Relaxed surfaces of Co3Ga (P63/mmc)

Miller indices refer to the conventional cell with roughly a = 5.1 Å, c = 4.1 Å. A slab's termination, or an adsorbate's site, needn't be the most stable one. Unless it was free, the lattice is the bulk crystal's, which may come from another functional.

A (10-10) slab (12 Co and 4 Ga atoms, net moment 20.4 μB), relaxed in r2SCAN:
16
Lattice="4.1474 0 0 0 5.0354 0 0 0 21.288" pbc="T T F"
Ga 1.037 2.518 6.939
Co 1.037 0 7.269
Co 3.111 1.244 7.668
Co 3.111 3.792 7.668
Co 1.037 1.313 9.219
Co 1.037 3.723 9.219
Co 3.111 0 9.794
Ga 3.111 2.518 9.939
Ga 1.037 0 11.349
Co 1.037 2.518 11.494
Co 3.111 1.205 12.069
Co 3.111 3.83 12.069
Co 1.037 1.274 13.62
Co 1.037 3.762 13.62
Co 3.111 2.518 14.019
Ga 3.111 0 14.349

A (10-10) slab with O added as an adsorbate (24 Co, 8 Ga and 1 O atoms, net moment 41.2 μB), relaxed in r2SCAN with the first 16 atoms held:
33
Lattice="4.1474 5.0354 0 -4.1474 5.0354 0 0 0 21.288" pbc="T T F"
Ga 1.037 2.518 5.689
Ga 1.037 7.553 5.689
Co -3.111 5.035 6.019
Co 1.037 5.035 6.019
Co -1.037 3.792 6.418
Co 3.111 3.792 6.418
Co -1.037 6.279 6.418
Co 3.111 6.279 6.418
Co 1.037 1.313 7.969
Co 1.037 3.723 7.969
Co 1.037 6.348 7.969
Co 1.037 8.758 7.969
Co -1.037 5.035 8.544
Co 3.111 5.035 8.544
Ga -1.037 2.518 8.689
Ga -1.037 7.553 8.689
Ga -3.111 5.03 10.095
Ga 1.037 5.04 10.095
Co 1.037 2.517 10.219
Co 1.037 7.553 10.225
Co -1.041 3.816 10.838
Co 3.115 3.816 10.838
Co -1.033 6.254 10.838
Co 3.106 6.254 10.838
Co 1.037 3.89 12.323
Co -3.111 6.18 12.322
Co 1.037 6.37 12.382
Co 1.037 8.735 12.382
Co -0.915 2.518 12.864
Co -1.159 7.553 12.864
Ga -1.037 5.035 13.079
Ga 3.111 5.035 13.079
O 1.037 2.517 13.626

A (10-10) slab with O added as an adsorbate (24 Co, 8 Ga and 1 O atoms, net moment 41 μB), relaxed in r2SCAN with the first 16 atoms held:
33
Lattice="4.1474 5.0354 0 -4.1474 5.0354 0 0 0 21.288" pbc="T T F"
Ga 1.037 2.518 5.689
Ga 1.037 7.553 5.689
Co -3.111 5.035 6.019
Co 1.037 5.035 6.019
Co -1.037 3.792 6.418
Co 3.111 3.792 6.418
Co -1.037 6.279 6.418
Co 3.111 6.279 6.418
Co 1.037 1.313 7.969
Co 1.037 3.723 7.969
Co 1.037 6.348 7.969
Co 1.037 8.758 7.969
Co -1.037 5.035 8.544
Co 3.111 5.035 8.544
Ga -1.037 2.518 8.689
Ga -1.037 7.553 8.689
Ga -3.089 5.038 10.102
Ga 1.058 5.033 10.102
Co 1.076 2.518 10.236
Co 1.089 7.553 10.228
Co -1.011 3.821 10.826
Co 3.142 3.817 10.816
Co 3.137 6.25 10.826
Co -1.005 6.254 10.816
Co -3.053 3.723 12.372
Co 1.105 3.859 12.351
Co -3.042 6.212 12.351
Co 1.094 6.348 12.372
Co -0.902 2.518 12.826
Co -1 7.553 12.824
Ga -0.982 5.041 13.063
Ga 3.166 5.03 13.063
O 0.841 2.518 13.655
